Relaxed surfaces of LiAlH4 (P21/c)

Miller indices refer to the conventional cell with roughly a = 4.8 Å, b = 7.8 Å, c = 7.8 Å, beta = 112.1°. A slab's termination, or an adsorbate's site, needn't be the most stable one. Unless it was free, the lattice is the bulk crystal's, which may come from another functional.

A (10-2) slab (12 Al, 48 H and 12 Li atoms), relaxed in r2SCAN:
72
Lattice="7.7843 0 0 0 9.8265 0 0 0 25.7229" pbc="T T F"
H 6.856 3.001 6.918
H 4.82 7.914 6.918
H 4.737 4.237 8.024
H 6.939 9.151 8.024
Al 6.158 3.476 8.26
Al 5.518 8.389 8.26
Li 0.13 0.406 9.1
H 0.911 2.082 9.095
Li 3.762 5.32 9.1
H 2.981 6.995 9.095
H 5.841 2.198 9.247
H 7.12 4.446 9.166
H 5.836 7.112 9.247
H 4.556 9.36 9.166
H 2.134 4.42 9.532
H 1.758 9.333 9.532
Li 4.416 1.227 9.787
Li 7.26 6.14 9.787
Al 1.662 3.018 10.173
Al 2.23 7.931 10.173
H 3.017 2.198 10.637
H 4.64 4.815 10.64
H 0.875 7.112 10.637
H 7.036 9.728 10.64
H 0.74 3.26 11.481
H 3.152 8.173 11.481
H 4.872 0.998 11.605
H 6.804 5.911 11.605
Al 6.239 0.18 11.997
Al 5.438 5.093 11.997
Li 3.657 2.043 12.624
Li 0.235 6.956 12.624
H 5.899 3.72 12.708
H 3.201 3.829 12.724
H 5.777 8.633 12.708
H 0.691 8.742 12.724
H 7.094 1.11 12.999
H 2.007 1.218 13.015
H 4.583 6.023 12.999
H 1.885 6.132 13.015
Li 7.549 2.896 13.099
Li 4.127 7.809 13.099
Al 2.347 4.759 13.726
Al 1.546 9.672 13.726
H 0.98 3.941 14.118
H 2.912 8.854 14.118
H 4.632 1.679 14.242
H 7.044 6.592 14.242
H 0.748 0.123 15.083
H 6.91 2.74 15.086
H 3.144 5.037 15.083
H 4.767 7.653 15.086
Al 5.554 1.92 15.55
Al 6.122 6.834 15.55
Li 0.524 3.712 15.936
Li 3.368 8.625 15.936
H 6.026 0.519 16.191
H 5.65 5.432 16.191
H 1.949 2.74 16.476
H 1.944 7.653 16.476
H 3.228 0.492 16.557
H 4.803 2.856 16.628
Li 4.022 4.532 16.623
H 0.664 5.405 16.557
H 6.873 7.77 16.628
Li 7.654 9.446 16.623
Al 2.266 1.463 17.463
Al 1.626 6.376 17.463
H 0.845 0.701 17.699
H 3.047 5.615 17.699
H 2.964 1.938 18.805
H 0.928 6.851 18.805
